Relaxed structures from a DFT study of As substituting for Si at the coincidence interface of C54 TiSi2(001) with Ta-terminated WC-type TaN(0001)

They can include metastable forms and reference structures, such as a clean host or a free molecule. Learned potentials proposed many of the starting structures, and made any amorphous part.

A periodic cell (AsN57Si83Ta76Ti42), relaxed in r2SCAN with the first 59 atoms held:
259
Lattice="11.873 4.1324 0 2.3153 12.3972 0 0.4343 0.3208 24.1686" pbc="T T T"
Si 9.677 5.184 0.043
Si 1.862 6.778 0.019
Si 11.534 9.243 0.044
Si 6.886 9.517 0.03
Si 9.254 13.651 0
Si 4.654 2.365 0.056
Si 4.646 5.151 0.074
Si 6.914 6.719 0.055
Si 11.966 6.687 0.053
Ti 7.105 4.066 0.214
Ti 4.449 7.797 0.209
Si 2.211 9.549 0.192
Ti 6.93 12.13 0.25
Si 11.642 14.684 0.176
Ti 2.358 3.856 0.275
Ti 9.185 8.05 0.252
Ti 11.47 12.011 0.262
Ti 2.332 12.211 0.251
Si 2.337 1.17 0.476
Si 9.191 10.695 0.472
N 4.454 2.196 20.539
N 1.575 2.393 20.547
N 8.96 4.377 20.502
N 6.085 4.59 20.497
N 3.201 4.788 20.518
N 10.556 6.762 20.51
N 7.686 6.989 20.485
N 4.837 7.207 20.481
N 1.982 7.398 20.511
N 12.201 9.172 20.499
N 9.325 9.377 20.541
N 6.466 9.595 20.469
N 3.54 9.807 20.475
N 8.063 11.978 20.526
N 5.159 12.203 20.525
N 12.563 14.166 20.527
N 9.671 14.342 20.477
N 14.159 16.542 20.509
N 10.945 11.767 20.552
Ta 7.452 3.585 21.884
Ta 4.952 8.907 21.865
Ta 6.556 11.261 21.943
Ta 8.157 13.649 21.947
Ta 4.6 3.892 22.011
Ta 1.677 4.059 21.974
Ta 11.893 5.793 21.985
Ta 8.993 6.063 21.969
Ta 6.201 6.26 21.992
Ta 3.402 6.442 21.974
Ta 10.73 8.451 21.969
Ta 7.803 8.623 21.984
Ta 2.095 9.028 22.011
Ta 12.369 10.837 21.98
Ta 3.634 11.432 21.972
Ta 11.091 13.462 21.982
Ta 12.641 15.888 22.016
Ta 2.965 1.464 22.104
Ta 9.436 11.041 22.095
Si 5.025 10.939 24.163
Ti 3.357 5.926 2.217
Ti 8.18 5.932 2.208
Si 8.246 3.188 2.304
Si 5.746 4.526 2.287
Si 10.539 4.511 2.309
Si 0.972 4.558 2.293
Si 5.792 7.329 2.286
Si 10.562 7.307 2.267
Si 3.29 8.664 2.298
Ti 5.72 10.056 2.285
Si 12.855 11.48 2.322
Ti 8.128 14.205 2.31
Ti 1.023 1.828 2.396
Si 3.483 3.162 2.387
Si 8.051 8.703 2.358
Ti 10.509 10.034 2.392
Si 3.419 11.458 2.38
Si 8.097 11.478 2.421
Si 5.76 12.794 2.426
Si 10.431 12.803 2.402
Ti 12.863 14.196 2.37
Si 8.114 4.553 4.428
Ti 5.761 5.923 4.444
Ti 10.531 5.929 4.435
Si 3.414 7.297 4.429
Si 8.182 7.3 4.421
Si 5.695 8.648 4.426
Si 1.004 0.406 4.48
Ti 3.408 1.808 4.524
Si 1.059 3.224 4.504
Si 5.826 3.213 4.474
Si 3.349 4.557 4.456
Si 10.47 8.634 4.485
Ti 3.356 10.038 4.462
Ti 8.108 10.051 4.489
Ti 12.872 10.06 4.463
Si 5.752 11.418 4.475
Si 10.506 11.449 4.491
Si 8.069 12.839 4.502
Si 12.83 12.806 4.478
Ti 10.474 14.227 4.482
Si 12.875 15.589 4.479
Ti 6.935 7.984 6.546
Si 2.159 2.498 6.647
Si 6.923 2.497 6.638
Ti 4.57 3.861 6.622
Ti 9.342 3.87 6.607
Si 2.225 5.236 6.63
Si 6.992 5.232 6.602
Si 11.749 5.287 6.579
Si 4.511 6.576 6.594
Si 9.282 6.564 6.566
Ti 2.181 7.966 6.583
Ti 11.683 7.998 6.634
Si 4.587 9.347 6.562
Si 9.34 9.382 6.588
Si 2.147 10.739 6.571
Si 11.656 10.737 6.591
Si 6.906 10.787 6.571
Ti 4.552 12.137 6.575
Ti 9.302 12.161 6.6
Si 6.964 13.54 6.641
Si 11.698 13.521 6.583
Si 6.819 6.585 8.649
Si 6.879 9.418 8.612
Si 4.556 10.709 8.642
Si 2.302 1.092 8.707
Ti 9.318 7.954 8.683
Si 2.217 9.385 8.668
Si 9.246 10.755 8.658
Ti 11.673 12.137 8.696
Si 11.661 14.855 8.746
Ti 14.028 16.283 8.674
Si 4.562 2.462 8.793
Ti 6.984 3.871 8.848
Si 9.372 5.232 8.804
Si 4.593 5.26 8.774
Si 2.094 6.607 8.753
Si 11.668 6.604 8.779
Ti 4.527 7.983 8.765
Si 11.654 9.419 8.764
Ti 6.939 12.126 8.777
Si 9.37 13.531 8.771
Ti 2.169 3.864 8.861
As 8.006 8.633 10.628
Si 3.457 11.465 10.594
Ti 1.169 1.772 10.805
Ti 7.97 6.051 10.802
Ti 10.246 9.937 10.815
Ti 5.758 10.031 10.821
Ti 13.002 14.265 10.809
Ti 3.198 5.696 10.851
Si 12.882 11.603 10.87
Si 10.459 12.626 10.893
Ti 8.251 14.423 10.863
Si 3.462 3.065 11.004
Si 8.493 3.141 11.026
Si 10.819 4.565 11.029
Si 5.717 4.659 11.013
Si 10.465 7.089 11.044
Si 5.723 12.661 11.031
Si 5.465 7.352 11.063
Si 3.37 8.644 11.054
Si 12.521 8.852 11.066
Si 8.067 11.696 11.111
Ta 3.664 11.468 13.136
Ta 2.982 1.503 13.242
Ta 7.832 8.653 13.172
Ta 12.356 10.761 13.229
Ta 11.027 13.491 13.226
Ta 7.381 3.668 13.272
Ta 4.586 3.864 13.251
Ta 1.784 4.049 13.272
Ta 11.935 5.801 13.274
Ta 9.112 6.046 13.266
Ta 6.199 6.237 13.256
Ta 10.751 8.44 13.265
Ta 4.944 8.875 13.295
Ta 2.016 9.035 13.265
Ta 9.477 11.071 13.268
Ta 6.54 11.257 13.301
Ta 12.595 15.788 13.262
Ta 3.355 6.513 13.358
Ta 8.152 13.589 13.359
N 4.468 2.196 14.75
N 1.585 2.396 14.733
N 8.943 4.367 14.73
N 10.585 6.777 14.745
N 7.716 6.987 14.699
N 12.239 9.135 14.734
N 9.331 9.375 14.699
N 6.453 9.587 14.72
N 3.545 9.813 14.709
N 10.952 11.77 14.717
N 5.155 12.203 14.707
N 12.546 14.146 14.731
N 9.66 14.379 14.739
N 14.149 16.531 14.697
N 6.071 4.596 14.751
N 3.22 4.814 14.757
N 4.854 7.204 14.764
N 1.932 7.407 14.757
N 8.057 11.952 14.768
Ta 3.665 11.474 16.144
Ta 2.966 1.464 16.175
Ta 7.467 3.642 16.169
Ta 4.584 3.858 16.183
Ta 1.711 4.07 16.179
Ta 11.961 5.814 16.168
Ta 9.085 6.04 16.163
Ta 6.212 6.261 16.171
Ta 3.328 6.472 16.188
Ta 10.707 8.428 16.169
Ta 7.83 8.648 16.15
Ta 4.944 8.869 16.165
Ta 2.057 9.082 16.169
Ta 12.32 10.819 16.171
Ta 9.442 11.033 16.175
Ta 6.554 11.254 16.173
Ta 11.05 13.425 16.167
Ta 8.167 13.643 16.19
Ta 12.658 15.822 16.163
N 4.463 2.189 17.635
N 1.588 2.404 17.632
N 8.968 4.368 17.614
N 6.085 4.585 17.62
N 3.206 4.798 17.632
N 10.583 6.762 17.62
N 7.708 6.984 17.613
N 4.828 7.199 17.617
N 1.943 7.413 17.626
N 12.203 9.152 17.625
N 9.325 9.374 17.621
N 6.446 9.591 17.61
N 3.554 9.813 17.607
N 10.939 11.76 17.625
N 8.058 11.975 17.629
N 5.165 12.201 17.619
N 12.55 14.154 17.62
N 9.67 14.367 17.623
N 14.161 16.546 17.614
Ta 4.942 8.868 19.047
Ta 2.964 1.466 19.098
Ta 7.467 3.639 19.058
Ta 4.584 3.855 19.082
Ta 1.704 4.074 19.083
Ta 11.956 5.818 19.078
Ta 9.083 6.038 19.066
Ta 6.203 6.253 19.061
Ta 3.328 6.465 19.074
Ta 10.7 8.432 19.075
Ta 7.827 8.654 19.061
Ta 2.059 9.082 19.072
Ta 12.322 10.82 19.078
Ta 9.444 11.038 19.096
Ta 6.556 11.26 19.067
Ta 3.669 11.477 19.063
Ta 11.055 13.424 19.075
Ta 8.168 13.642 19.076
Ta 12.663 15.82 19.073

A periodic cell (AsN57Si83Ta76Ti42), relaxed in r2SCAN with the first 59 atoms held:
259
Lattice="11.873 4.1324 0 2.3153 12.3972 0 0.4343 0.3208 24.1686" pbc="T T T"
Si 9.677 5.184 0.043
Si 1.862 6.778 0.019
Si 11.534 9.243 0.044
Si 6.886 9.517 0.03
Si 9.254 13.651 0
Si 4.654 2.365 0.056
Si 4.646 5.151 0.074
Si 6.914 6.719 0.055
Si 11.966 6.687 0.053
Ti 7.105 4.066 0.214
Ti 4.449 7.797 0.209
Si 2.211 9.549 0.192
Ti 6.93 12.13 0.25
Si 11.642 14.684 0.176
Ti 2.358 3.856 0.275
Ti 9.185 8.05 0.252
Ti 11.47 12.011 0.262
Ti 2.332 12.211 0.251
Si 2.337 1.17 0.476
Si 9.191 10.695 0.472
N 4.454 2.196 20.539
N 1.575 2.393 20.547
N 8.96 4.377 20.502
N 6.085 4.59 20.497
N 3.201 4.788 20.518
N 10.556 6.762 20.51
N 7.686 6.989 20.485
N 4.837 7.207 20.481
N 1.982 7.398 20.511
N 12.201 9.172 20.499
N 9.325 9.377 20.541
N 6.466 9.595 20.469
N 3.54 9.807 20.475
N 8.063 11.978 20.526
N 5.159 12.203 20.525
N 12.563 14.166 20.527
N 9.671 14.342 20.477
N 14.159 16.542 20.509
N 10.945 11.767 20.552
Ta 7.452 3.585 21.884
Ta 4.952 8.907 21.865
Ta 6.556 11.261 21.943
Ta 8.157 13.649 21.947
Ta 4.6 3.892 22.011
Ta 1.677 4.059 21.974
Ta 11.893 5.793 21.985
Ta 8.993 6.063 21.969
Ta 6.201 6.26 21.992
Ta 3.402 6.442 21.974
Ta 10.73 8.451 21.969
Ta 7.803 8.623 21.984
Ta 2.095 9.028 22.011
Ta 12.369 10.837 21.98
Ta 3.634 11.432 21.972
Ta 11.091 13.462 21.982
Ta 12.641 15.888 22.016
Ta 2.965 1.464 22.104
Ta 9.436 11.041 22.095
Si 5.025 10.939 24.163
Ti 3.359 5.925 2.216
Ti 8.182 5.931 2.209
Si 8.249 3.189 2.305
Si 5.748 4.525 2.289
Si 10.54 4.511 2.31
Si 0.974 4.557 2.293
Si 5.794 7.327 2.284
Si 10.564 7.307 2.265
Si 3.292 8.664 2.297
Ti 5.722 10.057 2.286
Si 12.857 11.48 2.321
Ti 8.13 14.204 2.311
Ti 1.025 1.828 2.396
Si 3.486 3.16 2.385
Si 8.054 8.705 2.359
Ti 10.511 10.035 2.391
Si 3.422 11.46 2.38
Si 8.099 11.478 2.422
Si 5.761 12.793 2.428
Si 10.432 12.803 2.403
Ti 12.865 14.196 2.37
Si 8.121 4.555 4.435
Ti 5.77 5.923 4.445
Ti 10.54 5.93 4.434
Si 3.423 7.294 4.425
Si 8.188 7.3 4.421
Si 5.703 8.648 4.425
Si 1.01 0.405 4.483
Ti 3.417 1.809 4.524
Si 1.067 3.226 4.5
Si 5.836 3.211 4.475
Si 3.358 4.554 4.457
Si 10.476 8.634 4.484
Ti 3.361 10.039 4.458
Ti 8.111 10.053 4.494
Ti 12.882 10.058 4.462
Si 5.76 11.419 4.48
Si 10.513 11.449 4.493
Si 8.077 12.836 4.506
Si 12.836 12.807 4.478
Ti 10.483 14.225 4.484
Si 12.883 15.589 4.479
Ti 6.939 7.98 6.546
Si 4.585 9.328 6.549
Si 2.165 2.501 6.642
Si 6.935 2.495 6.639
Ti 4.587 3.862 6.621
Ti 9.351 3.865 6.609
Si 2.237 5.233 6.632
Si 6.998 5.238 6.61
Si 11.754 5.292 6.582
Si 4.52 6.576 6.595
Si 9.289 6.571 6.56
Ti 2.188 7.956 6.576
Ti 11.692 7.994 6.631
Si 9.35 9.38 6.584
Si 2.157 10.736 6.577
Si 11.663 10.728 6.59
Si 6.904 10.763 6.591
Ti 4.556 12.133 6.582
Ti 9.308 12.15 6.606
Si 6.973 13.54 6.64
Si 11.705 13.512 6.586
Si 2.232 9.357 8.645
Si 6.939 9.389 8.648
Si 4.615 10.683 8.62
Si 2.348 1.135 8.687
Si 6.871 6.63 8.685
Ti 9.335 7.962 8.673
Si 9.258 10.728 8.682
Ti 11.687 12.122 8.697
Ti 14.04 16.29 8.684
Si 4.588 2.473 8.797
Si 9.378 5.243 8.77
Si 4.628 5.269 8.768
Si 2.118 6.596 8.762
Si 11.675 6.619 8.805
Ti 4.544 7.985 8.765
Si 11.685 9.412 8.759
Ti 6.958 12.13 8.778
Si 9.391 13.52 8.765
Si 11.693 14.847 8.751
Ti 2.187 3.865 8.859
Ti 7.006 3.868 8.853
Si 8.04 8.639 10.6
As 3.468 11.491 10.633
Ti 1.182 1.714 10.808
Ti 8.014 5.979 10.798
Ti 10.316 9.961 10.822
Ti 5.747 10.079 10.824
Ti 13.071 14.289 10.799
Ti 3.276 5.705 10.855
Si 12.892 11.613 10.886
Si 10.462 12.631 10.881
Ti 8.282 14.404 10.861
Si 3.457 3.07 11.007
Si 8.505 3.06 11.031
Si 5.74 4.651 11.012
Si 10.618 4.728 11.022
Si 10.324 7.239 11.023
Si 5.757 7.461 11.024
Si 5.963 12.772 11.04
Si 3.416 8.439 11.094
Si 12.567 8.822 11.057
Si 8.103 11.523 11.075
Ta 7.821 8.652 13.144
Ta 2.976 1.495 13.245
Ta 4.583 3.87 13.249
Ta 6.188 6.23 13.247
Ta 12.353 10.766 13.239
Ta 3.656 11.464 13.165
Ta 11.026 13.498 13.216
Ta 7.373 3.669 13.263
Ta 1.782 4.043 13.276
Ta 11.935 5.804 13.279
Ta 9.114 6.064 13.264
Ta 10.754 8.45 13.269
Ta 4.94 8.867 13.292
Ta 2.021 9.04 13.265
Ta 9.479 11.074 13.27
Ta 6.54 11.256 13.3
Ta 12.597 15.803 13.251
Ta 3.331 6.509 13.371
Ta 8.14 13.589 13.354
N 4.464 2.195 14.749
N 1.585 2.395 14.738
N 8.942 4.372 14.721
N 6.067 4.595 14.748
N 10.584 6.781 14.745
N 7.709 6.988 14.693
N 12.239 9.136 14.74
N 9.329 9.378 14.693
N 6.449 9.587 14.713
N 3.543 9.814 14.717
N 10.949 11.774 14.717
N 5.151 12.201 14.714
N 12.545 14.15 14.725
N 9.657 14.38 14.731
N 14.148 16.533 14.702
N 3.218 4.811 14.764
N 4.846 7.202 14.761
N 1.926 7.412 14.763
N 8.056 11.952 14.767
Ta 7.828 8.649 16.142
Ta 2.966 1.463 16.178
Ta 7.465 3.644 16.164
Ta 4.583 3.857 16.183
Ta 1.71 4.07 16.182
Ta 11.959 5.816 16.17
Ta 9.082 6.041 16.16
Ta 6.209 6.261 16.167
Ta 3.326 6.471 16.192
Ta 10.705 8.43 16.17
Ta 4.942 8.869 16.164
Ta 2.054 9.084 16.171
Ta 12.317 10.821 16.174
Ta 9.44 11.034 16.174
Ta 6.553 11.253 16.172
Ta 3.664 11.474 16.151
Ta 11.048 13.428 16.164
Ta 8.165 13.644 16.187
Ta 12.655 15.824 16.16
N 4.463 2.189 17.635
N 1.587 2.404 17.634
N 8.966 4.369 17.612
N 6.085 4.585 17.619
N 3.205 4.798 17.634
N 10.581 6.763 17.62
N 7.706 6.985 17.61
N 4.827 7.199 17.617
N 1.941 7.415 17.628
N 12.201 9.153 17.626
N 9.322 9.374 17.619
N 6.445 9.591 17.608
N 3.553 9.812 17.609
N 10.937 11.762 17.625
N 8.057 11.976 17.628
N 5.165 12.201 17.622
N 12.548 14.156 17.619
N 9.669 14.368 17.62
N 14.158 16.547 17.615
Ta 4.942 8.868 19.047
Ta 2.964 1.466 19.099
Ta 7.467 3.639 19.056
Ta 4.583 3.855 19.082
Ta 1.703 4.074 19.084
Ta 11.955 5.818 19.078
Ta 9.082 6.038 19.065
Ta 6.202 6.253 19.06
Ta 3.327 6.465 19.075
Ta 10.699 8.433 19.075
Ta 7.826 8.654 19.059
Ta 2.058 9.083 19.072
Ta 12.321 10.821 19.079
Ta 9.443 11.038 19.095
Ta 6.556 11.26 19.067
Ta 3.668 11.477 19.064
Ta 11.054 13.424 19.074
Ta 8.168 13.642 19.076
Ta 12.661 15.821 19.072

A periodic cell (AsN57Si83Ta76Ti42), relaxed in r2SCAN with the first 59 atoms held:
259
Lattice="11.873 4.1324 0 2.3153 12.3972 0 0.4343 0.3208 24.1686" pbc="T T T"
Si 9.677 5.184 0.043
Si 1.862 6.778 0.019
Si 11.534 9.243 0.044
Si 6.886 9.517 0.03
Si 9.254 13.651 0
Si 4.654 2.365 0.056
Si 4.646 5.151 0.074
Si 6.914 6.719 0.055
Si 11.966 6.687 0.053
Ti 7.105 4.066 0.214
Ti 4.449 7.797 0.209
Si 2.211 9.549 0.192
Ti 6.93 12.13 0.25
Si 11.642 14.684 0.176
Ti 2.358 3.856 0.275
Ti 9.185 8.05 0.252
Ti 11.47 12.011 0.262
Ti 2.332 12.211 0.251
Si 2.337 1.17 0.476
Si 9.191 10.695 0.472
N 4.454 2.196 20.539
N 1.575 2.393 20.547
N 8.96 4.377 20.502
N 6.085 4.59 20.497
N 3.201 4.788 20.518
N 10.556 6.762 20.51
N 7.686 6.989 20.485
N 4.837 7.207 20.481
N 1.982 7.398 20.511
N 12.201 9.172 20.499
N 9.325 9.377 20.541
N 6.466 9.595 20.469
N 3.54 9.807 20.475
N 8.063 11.978 20.526
N 5.159 12.203 20.525
N 12.563 14.166 20.527
N 9.671 14.342 20.477
N 14.159 16.542 20.509
N 10.945 11.767 20.552
Ta 7.452 3.585 21.884
Ta 4.952 8.907 21.865
Ta 6.556 11.261 21.943
Ta 8.157 13.649 21.947
Ta 4.6 3.892 22.011
Ta 1.677 4.059 21.974
Ta 11.893 5.793 21.985
Ta 8.993 6.063 21.969
Ta 6.201 6.26 21.992
Ta 3.402 6.442 21.974
Ta 10.73 8.451 21.969
Ta 7.803 8.623 21.984
Ta 2.095 9.028 22.011
Ta 12.369 10.837 21.98
Ta 3.634 11.432 21.972
Ta 11.091 13.462 21.982
Ta 12.641 15.888 22.016
Ta 2.965 1.464 22.104
Ta 9.436 11.041 22.095
Si 5.025 10.939 24.163
Ti 3.357 5.925 2.217
Ti 8.179 5.929 2.205
Si 8.247 3.188 2.306
Si 5.745 4.524 2.287
Si 10.537 4.51 2.31
Si 0.972 4.556 2.292
Si 5.791 7.329 2.283
Si 10.562 7.306 2.268
Si 3.291 8.664 2.298
Ti 5.72 10.056 2.283
Si 12.855 11.478 2.321
Ti 8.128 14.203 2.312
Ti 1.023 1.827 2.396
Si 3.484 3.16 2.386
Si 8.052 8.71 2.354
Ti 10.509 10.034 2.392
Si 3.421 11.456 2.379
Si 8.098 11.479 2.422
Si 5.76 12.793 2.427
Si 10.431 12.803 2.405
Ti 12.863 14.196 2.373
Si 8.111 4.553 4.434
Ti 5.762 5.923 4.44
Ti 10.536 5.926 4.435
Si 3.415 7.296 4.428
Si 8.17 7.304 4.399
Si 5.696 8.648 4.421
Si 1.007 0.401 4.478
Ti 3.412 1.807 4.524
Si 1.065 3.224 4.504
Si 5.829 3.21 4.478
Si 3.352 4.555 4.458
Si 10.472 8.632 4.487
Ti 3.356 10.039 4.462
Ti 8.11 10.053 4.493
Ti 12.876 10.057 4.462
Si 5.76 11.417 4.476
Si 10.509 11.449 4.493
Si 8.074 12.836 4.508
Si 12.838 12.802 4.477
Ti 10.477 14.226 4.487
Si 12.878 15.59 4.484
Si 9.269 6.608 6.517
Ti 6.936 7.983 6.537
Si 2.164 2.495 6.649
Si 6.927 2.494 6.643
Ti 4.576 3.859 6.625
Ti 9.34 3.867 6.621
Si 2.228 5.237 6.632
Si 6.979 5.25 6.602
Si 11.78 5.293 6.577
Si 4.512 6.576 6.592
Ti 2.185 7.965 6.585
Ti 11.684 7.99 6.636
Si 4.586 9.34 6.555
Si 9.346 9.389 6.592
Si 2.153 10.74 6.582
Si 11.658 10.726 6.589
Si 6.903 10.766 6.587
Ti 4.559 12.135 6.573
Ti 9.305 12.148 6.609
Si 6.969 13.537 6.641
Si 11.705 13.497 6.576
Si 6.919 9.395 8.64
Si 4.6 10.695 8.625
Si 2.31 1.086 8.71
Si 6.797 6.658 8.687
Ti 9.331 7.945 8.673
Si 2.238 9.382 8.673
Si 9.244 10.724 8.688
Ti 11.678 12.119 8.699
Si 11.673 14.77 8.747
Ti 14.02 16.291 8.69
Si 4.575 2.464 8.796
As 9.375 5.217 8.8
Si 4.61 5.263 8.77
Si 2.106 6.601 8.765
Si 11.721 6.65 8.808
Ti 4.529 7.985 8.765
Si 11.679 9.419 8.761
Ti 6.952 12.128 8.779
Si 9.372 13.514 8.771
Ti 2.194 3.869 8.86
Ti 7.007 3.871 8.851
Si 8.021 8.633 10.592
Si 3.53 11.476 10.571
Ti 1.2 1.793 10.816
Ti 7.992 6.004 10.787
Ti 10.294 9.94 10.824
Ti 5.757 10.062 10.819
Ti 13.049 14.282 10.815
Ti 3.27 5.727 10.857
Si 12.896 11.62 10.887
Si 10.438 12.611 10.891
Ti 8.247 14.39 10.866
Si 3.475 3.087 11.003
Si 5.739 4.647 11.011
Si 10.369 7.158 11.05
Si 5.689 7.452 11.034
Si 5.801 12.698 11.031
Si 10.972 4.53 11.116
Si 3.411 8.563 11.067
Si 12.556 8.827 11.059
Si 8.07 11.559 11.085
Si 10.792 15.384 11.056
Ta 7.825 8.653 13.142
Ta 3.652 11.477 13.127
Ta 2.989 1.503 13.242
Ta 6.192 6.233 13.246
Ta 12.359 10.761 13.235
Ta 11.027 13.484 13.226
Ta 7.381 3.671 13.268
Ta 4.59 3.869 13.251
Ta 1.788 4.049 13.277
Ta 11.946 5.809 13.287
Ta 9.117 6.056 13.261
Ta 10.755 8.446 13.269
Ta 4.943 8.872 13.291
Ta 2.021 9.032 13.263
Ta 9.478 11.071 13.267
Ta 6.539 11.259 13.3
Ta 12.583 15.785 13.269
Ta 3.339 6.51 13.373
Ta 8.148 13.589 13.365
N 1.589 2.398 14.738
N 8.941 4.371 14.729
N 6.07 4.596 14.749
N 10.585 6.78 14.747
N 7.713 6.986 14.688
N 12.242 9.136 14.74
N 9.332 9.377 14.693
N 6.449 9.588 14.712
N 3.545 9.815 14.706
N 10.95 11.769 14.719
N 5.153 12.204 14.705
N 12.546 14.144 14.732
N 9.662 14.379 14.736
N 14.147 16.531 14.698
N 4.469 2.197 14.752
N 3.222 4.812 14.764
N 4.852 7.203 14.761
N 1.927 7.411 14.764
N 8.058 11.949 14.768
Ta 7.829 8.648 16.141
Ta 3.665 11.475 16.142
Ta 2.967 1.463 16.176
Ta 7.467 3.643 16.168
Ta 4.585 3.858 16.185
Ta 1.712 4.071 16.183
Ta 11.96 5.815 16.171
Ta 9.084 6.041 16.161
Ta 6.212 6.262 16.167
Ta 3.328 6.472 16.191
Ta 10.706 8.429 16.17
Ta 4.943 8.87 16.162
Ta 2.056 9.083 16.17
Ta 12.319 10.819 16.174
Ta 9.44 11.032 16.175
Ta 6.553 11.253 16.171
Ta 11.049 13.425 16.168
Ta 8.167 13.643 16.189
Ta 12.657 15.823 16.164
N 4.464 2.189 17.636
N 1.588 2.404 17.634
N 8.967 4.369 17.614
N 6.086 4.586 17.619
N 3.207 4.799 17.634
N 10.582 6.762 17.621
N 7.707 6.985 17.61
N 4.829 7.199 17.616
N 1.943 7.414 17.628
N 12.203 9.153 17.627
N 9.323 9.373 17.619
N 6.446 9.591 17.607
N 3.554 9.814 17.606
N 10.938 11.76 17.626
N 8.057 11.975 17.628
N 5.164 12.201 17.619
N 12.549 14.155 17.62
N 9.67 14.368 17.623
N 14.16 16.546 17.614
Ta 4.942 8.868 19.046
Ta 2.964 1.466 19.099
Ta 7.467 3.639 19.058
Ta 4.584 3.855 19.083
Ta 1.704 4.074 19.084
Ta 11.956 5.818 19.078
Ta 9.082 6.038 19.065
Ta 6.203 6.254 19.06
Ta 3.328 6.465 19.075
Ta 10.699 8.432 19.075
Ta 7.826 8.654 19.058
Ta 2.059 9.083 19.072
Ta 12.321 10.82 19.08
Ta 9.443 11.038 19.096
Ta 6.556 11.26 19.067
Ta 3.668 11.477 19.062
Ta 11.055 13.424 19.075
Ta 8.168 13.642 19.076
Ta 12.662 15.821 19.073
